Relaxed structures: Fm-3m Ca(110) on R-3 Zn2SiO4(11-20)

7 cells of Ca(110) on 2 of Zn2SiO4(11-20), with [1-1-1] along [0001]; the film is strained by +1.2% and −3.5% in the plane and +0.4% along its normal. The learned potential PET-MAD placed the film on the substrate, for up to three pairs of terminations. DFT then relaxed up to 6 Å on each side of the interface, with the rest of the substrate held and the rest of the film rigid, and the same atoms of each slab alone.

The interface (Ca42O144Si36Zn72), relaxed in r2SCAN+rVV10:
294
Lattice="3.3351 8.6613 0 -13.8841 8.6613 0 0 0 44.8" pbc="T T F"
O 0.074 4.381 7.011
O -5.2 13.042 7.011
O -13.158 8.272 7.107
O -4.549 8.272 7.107
O -7.617 6.922 7.15
O 0.992 6.922 7.15
Zn -6.396 8.157 7.756
Zn 2.213 8.157 7.756
Si -7.967 5.581 7.916
Si 0.643 5.581 7.916
Zn -0.366 3.01 8.111
Zn -5.641 11.672 8.111
O -3.559 5.877 8.34
O -8.833 14.539 8.34
Si -3.969 7.501 8.396
Si -9.244 16.163 8.396
Zn -4.907 4.579 8.557
Zn -10.181 13.241 8.557
O -6.715 4.941 8.846
O 1.895 4.941 8.846
O -9.876 11.324 8.843
O -1.266 11.324 8.843
O -2.046 3.193 9.024
O -11.213 8.242 8.979
O -2.603 8.242 8.979
O -8.058 9.28 8.972
O 0.551 9.281 8.972
Zn -11.358 10.128 8.962
Zn -2.749 10.128 8.962
O -7.321 11.854 9.024
O -9.046 5.96 9.14
O -0.436 5.96 9.14
O 0.732 2.069 9.322
O -4.542 10.73 9.322
O -5.301 7.55 9.352
O -10.576 16.211 9.352
Si -3.159 2.108 9.491
Zn -2.122 5.13 9.463
Zn -9.284 7.847 9.453
Zn -0.674 7.847 9.453
Si -8.434 10.769 9.491
Zn -7.396 13.791 9.463
Zn -6.933 5.185 10.764
Zn 1.677 5.185 10.764
Si 0.685 2.236 10.958
Si -4.589 10.897 10.958
O -3.369 2.154 11.12
Zn -5.728 8.023 11.111
Zn 2.882 8.023 11.111
O -8.643 10.815 11.12
O 0.448 3.774 11.417
O -2.503 5.146 11.38
O -9.655 7.919 11.431
O -1.045 7.919 11.431
O -11.683 10.373 11.35
O -3.073 10.373 11.35
O -4.826 12.435 11.417
O -7.778 13.807 11.38
O -7.254 6.921 11.496
O 1.355 6.921 11.496
O -0.405 1.232 11.592
O -5.117 4.74 11.569
O -5.68 9.893 11.592
O -10.392 13.402 11.569
O -4.105 7.253 11.85
O -9.38 15.915 11.85
Zn -10.229 11.502 12.029
Zn -1.62 11.502 12.029
Si -3.87 5.677 12.097
Zn -11.337 8.566 12.076
Zn -2.728 8.566 12.076
Si -9.145 14.338 12.097
Si -8.49 7.419 12.434
Si 0.12 7.419 12.434
Zn -2.073 1.642 12.477
Zn -1.02 4.559 12.505
Zn -7.348 10.303 12.477
Zn -6.295 13.22 12.505
O -7.928 8.656 13.33
O 0.681 8.656 13.33
O -8.933 6.162 13.387
O -0.324 6.162 13.387
O -1.593 3.107 13.651
O -3.682 5.554 13.714
O -6.867 11.769 13.651
O -8.956 14.215 13.714
O -11.23 8.667 14.036
O -2.621 8.667 14.036
O -10.225 11.161 13.978
O -1.616 11.161 13.978
Zn -4.254 4.102 14.861
Zn -3.202 7.02 14.888
Si -10.669 9.904 14.931
Si -2.059 9.904 14.931
Zn -9.529 12.764 14.861
Zn -8.476 15.681 14.888
Si -1.369 3.008 15.27
Zn -8.833 5.865 15.337
Zn -0.223 5.865 15.337
Zn -7.709 8.755 15.266
Zn 0.9 8.755 15.266
Si -6.644 11.669 15.27
O -1.096 1.449 15.649
O -6.37 10.11 15.649
O -0.102 3.948 15.714
O -5.377 12.609 15.714
O -7.351 6.967 15.921
O 1.259 6.967 15.921
O -9.422 9.429 15.87
O -0.813 9.429 15.87
O -2.748 3.544 15.956
O -5.65 4.897 16.01
O -4.75 7.432 16.002
O -11.858 10.375 15.953
O -3.249 10.375 15.953
O -8.023 12.206 15.956
O -10.925 13.559 16.01
O -10.024 16.093 16.002
O -1.85 6.514 16.18
O -7.125 15.175 16.18
Si -5.924 6.431 16.519
Zn -13.397 9.318 16.471
Zn -4.788 9.318 16.471
Zn -12.231 12.191 16.515
Zn -3.621 12.191 16.515
Si -11.198 15.092 16.519
Si -1.988 6.561 17.804
Zn -9.565 9.463 17.808
Zn -0.956 9.463 17.808
Si -7.263 15.223 17.804
Zn -3.124 3.675 17.852
Zn -8.399 12.336 17.852
O -6.062 6.479 18.143
O -11.336 15.14 18.143
O -3.162 5.56 18.321
O -10.871 8.095 18.314
O -2.262 8.095 18.314
O -8.437 14.221 18.321
O 0.111 0.787 18.368
O -9.171 6.025 18.402
O -0.561 6.025 18.402
O -5.164 9.448 18.368
O -9.938 11.278 18.371
O -1.328 11.278 18.371
O -12.373 12.224 18.454
O -3.764 12.224 18.454
O -7.809 9.044 18.61
O 0.8 9.044 18.61
O -1.542 2.882 18.674
O -6.816 11.543 18.674
Zn -7.689 7.127 18.986
Zn 0.921 7.127 18.986
Si -1.268 1.323 19.053
Zn -0.202 4.237 19.057
Si -6.543 9.984 19.053
Zn -5.477 12.898 19.057
Zn -4.71 5.973 19.436
Si -11.127 11.749 19.392
Si -2.518 11.749 19.392
Zn -9.985 14.634 19.436
Zn -12.267 8.89 19.463
Zn -3.658 8.89 19.463
O -5.291 4.325 20.288
O -11.571 10.492 20.345
O -2.961 10.492 20.345
O -10.565 12.987 20.288
O -4.23 7.438 20.61
O -9.505 16.099 20.61
O -1.044 1.223 20.672
O -6.319 9.885 20.672
O -7.588 6.83 20.937
O 1.022 6.83 20.937
O 0.016 4.336 20.994
O -5.258 12.997 20.994
Zn -0.564 2.689 21.846
Zn -6.891 8.433 21.819
Zn 1.718 8.433 21.819
Zn -5.839 11.35 21.846
Si -8.031 5.573 21.89
Si 0.578 5.573 21.89
Zn -4.979 4.419 22.192
Si -3.967 7.332 22.213
Zn -10.259 13.054 22.193
Si -9.258 15.994 22.232
Zn -11.434 10.208 22.322
Zn -2.856 10.204 22.326
O -3.672 5.783 22.628
O -2.705 8.276 22.615
O -8.964 14.438 22.627
O -6.727 5.096 22.738
O 1.879 5.073 22.748
O -11.323 8.266 22.718
O -9.906 11.276 22.823
O -1.335 11.292 22.81
O -2.099 3.098 22.94
O -0.573 6.05 22.94
O -5.352 7.852 22.915
O -10.632 16.526 22.934
O -9.188 5.992 22.98
O -8.249 9.197 23.02
O 0.317 9.193 22.958
O 0.813 2.274 23.12
O -4.527 10.811 23.136
O -7.336 11.742 23.115
Si -3.268 2.077 23.443
Zn -2.087 4.965 23.448
Zn -9.542 7.833 23.507
Zn -1.035 7.873 23.545
Si -8.545 10.73 23.568
Zn -7.448 13.634 23.587
Zn -6.8 5.044 24.608
Zn 1.683 4.986 24.608
Si 0.732 2.183 24.744
Zn 2.824 7.911 24.834
Zn -5.461 8.031 24.804
Si -4.458 10.826 24.77
O -3.355 2.119 25.057
O -2.971 10.235 25.071
O -0.422 1.152 25.244
O 1.249 6.78 25.166
O -11.685 10.335 25.182
O -8.801 10.683 25.16
O -4.67 12.366 25.342
O 0.473 3.675 25.448
O -4.992 4.809 25.434
O -2.285 5.138 25.376
O -6.896 6.816 25.507
O -9.479 7.608 25.48
O -1.186 7.856 25.49
O -5.549 9.848 25.51
O -8.006 13.762 25.466
O -4.011 7.253 25.886
O -10.69 13.229 25.899
Si -3.688 5.656 25.996
Zn -1.614 11.367 26.011
O -9.747 15.712 26.018
Si 0.159 7.364 26.225
Ca -11.395 8.458 26.216
Si -9.364 14.149 26.277
Zn -1.962 1.673 26.42
Si -8.179 7.323 26.382
Zn -10.376 11.21 26.401
Zn -1.278 3.92 26.586
Zn -2.621 8.798 26.57
Ca -6.334 13.02 26.777
O 0.929 8.576 26.985
Zn -8.047 10.576 27.008
O -7.689 8.562 27.331
Ca -6.074 5.396 27.493
O -8.412 6.133 27.504
O -0.09 6.281 27.457
Ca 1.51 4.534 27.571
O -3.667 5.298 27.615
Ca -5.545 9.347 27.762
O -9.058 13.98 27.888
Zn -3.009 10.974 27.988
Ca -3.621 3.198 28.627
Zn -11.307 10.203 28.781
Ca -1.926 6.025 28.885
Ca 0.912 7.91 29.003
Ca -8.577 7.762 29.333
Ca -9.02 12.154 29.311
Ca -9.374 15.687 29.338
Ca -0.337 2.151 29.846
Ca -2.681 9.28 30.262
Ca -4.078 12.615 30.335
Ca 1.633 4.708 31.619
Ca -5.185 6.838 31.669
Ca -11.212 9.529 31.773
Ca -6.35 10.42 31.852
Ca -3.904 3.273 32.117
Ca -7.048 14.31 32.102
Ca 0.405 8.313 32.261
Ca -0.771 2.039 33.928
Ca -7.198 4.513 33.928
Ca -1.801 5.751 33.928
Ca -8.228 8.225 33.928
Ca -2.832 9.463 33.928
Ca -9.259 11.937 33.928
Ca -10.289 15.649 33.928
Ca -3.987 3.275 35.864
Ca 1.409 4.512 35.864
Ca -5.018 6.987 35.864
Ca 0.379 8.224 35.864
Ca -11.444 9.461 35.864
Ca -6.048 10.699 35.864
Ca -7.079 14.411 35.864
Ca -0.773 2.036 37.776
Ca -7.199 4.51 37.776
Ca -1.803 5.748 37.776
Ca -8.23 8.222 37.776
Ca -2.834 9.46 37.776
Ca -9.26 11.934 37.776
Ca -10.291 15.646 37.776

The strained slab of Fm-3m Ca(110) alone (Ca42), relaxed in r2SCAN+rVV10:
42
Lattice="3.3351 8.6613 0 -13.8841 8.6613 0 0 0 23.04" pbc="T T F"
Ca -4.017 3.388 6.698
Ca 1.374 4.62 6.698
Ca -5.035 7.103 6.698
Ca 0.357 8.337 6.698
Ca -11.484 9.57 6.703
Ca -6.072 10.814 6.699
Ca -7.119 14.524 6.687
Ca -0.807 2.149 8.605
Ca -7.233 4.63 8.595
Ca -1.832 5.863 8.601
Ca -8.263 8.336 8.597
Ca -2.86 9.577 8.6
Ca -9.295 12.044 8.595
Ca -10.327 15.756 8.602
Ca -4.014 3.381 10.52
Ca 1.385 4.612 10.521
Ca -5.043 7.093 10.519
Ca 0.351 8.327 10.523
Ca -11.469 9.565 10.522
Ca -6.076 10.803 10.519
Ca -7.109 14.518 10.518
Ca -0.795 2.131 12.505
Ca -7.222 4.605 12.505
Ca -1.826 5.843 12.505
Ca -8.252 8.317 12.505
Ca -2.856 9.555 12.505
Ca -9.283 12.029 12.505
Ca -10.313 15.741 12.505
Ca -4.011 3.367 14.442
Ca 1.385 4.604 14.442
Ca -5.042 7.079 14.442
Ca 0.354 8.316 14.442
Ca -11.469 9.554 14.442
Ca -6.072 10.791 14.442
Ca -7.103 14.503 14.442
Ca -0.797 2.128 16.353
Ca -7.223 4.603 16.353
Ca -1.827 5.84 16.353
Ca -8.254 8.315 16.353
Ca -2.858 9.552 16.353
Ca -9.285 12.027 16.353
Ca -10.315 15.739 16.353
